Relaxed point defects in TiNb4SiSn2 (I4/mcm)

Each is one defect in a periodic cell, named by the atoms that it adds and removes. Nearby atoms may have rearranged, and its site needn't be the most stable one. Unless it was free, the lattice is the bulk crystal's, which may come from another functional.

One interstitial He atom (HeNb8Si2Sn4Ti2), relaxed in r2SCAN with the lattice free:
17
Lattice="0 0 5.0612 5.3613 -5.3611 -7.5918 5.381 5.381 7.5919" pbc="T T T"
Nb 6.068 -3.214 -2.511
Sn 3.57 -1.8 -2.511
Nb 4.543 -3.316 0.019
Sn 7.103 -1.825 0.019
He 4.44 -0.93 0.019
Nb 2.054 -0.828 0.019
Ti 5.412 0.042 1.303
Nb 8.449 -0.82 2.55
Nb 2.156 0.698 2.55
Sn 7.124 1.754 2.55
Ti 5.412 0.042 3.797
Nb 8.457 0.742 5.081
Sn 3.545 1.732 5.081
Nb 6.113 3.086 5.081
Nb 4.55 3.079 7.611
Si 5.303 5.294 8.877
Si 5.303 5.294 11.407
